Relaxed point defects in NaKCdTe2 (Pnma)

Each is one defect in a periodic cell, named by the atoms that it adds and removes. Nearby atoms may have rearranged, and its site needn't be the most stable one. Unless it was free, the lattice is the bulk crystal's, which may come from another functional.

One interstitial H atom (Cd8HK8Na8Te16, net moment 1 μB), relaxed in r2SCAN+rVV10 with the lattice free:
41
Lattice="7.3656 4.6868 0.0017 -7.3657 4.6867 -0.0016 0.0056 -14.0603 18.9022" pbc="T T T"
K -1.806 1.169 1.044
K -1.798 5.856 1.032
Te 1.849 1.169 1.613
Te 1.858 5.856 1.591
Cd 1.089 -1.186 3.026
Cd 1.089 3.524 3.026
Te -1.724 -1.181 3.646
Te -1.724 3.519 3.646
Na -3.829 1.169 4.258
Na 3.531 1.169 4.26
Na -0.152 -3.518 5.22
Na -0.14 1.169 5.168
Te 1.956 -1.182 5.805
Te 1.956 3.52 5.805
Cd -2.598 -1.182 6.425
Cd 4.767 -1.166 6.426
Te -1.816 1.169 7.821
Te -1.843 -3.518 7.865
K 1.865 1.169 8.397
K 1.885 -3.518 8.47
K -1.985 -5.909 10.49
K -1.985 -1.126 10.49
H 3.711 -3.518 10.672
Te 1.692 -5.936 11.059
Te 1.692 -1.099 11.059
Cd 2.675 -3.518 12.294
Cd -4.801 -3.518 12.505
Te -1.987 -3.518 13.084
Te -1.905 -8.204 13.182
Na 0.141 -5.853 13.727
Na 0.141 -1.183 13.727
Na -3.52 -5.864 14.659
Na 3.846 -5.858 14.661
Te 1.75 -3.518 15.138
Te 1.745 -8.204 15.296
Cd -1.058 -3.518 15.849
Cd -1.054 -8.204 15.946
Te -1.824 -10.571 17.314
Te -1.824 -5.838 17.314
K 1.829 -10.579 17.869
K 1.829 -5.83 17.869
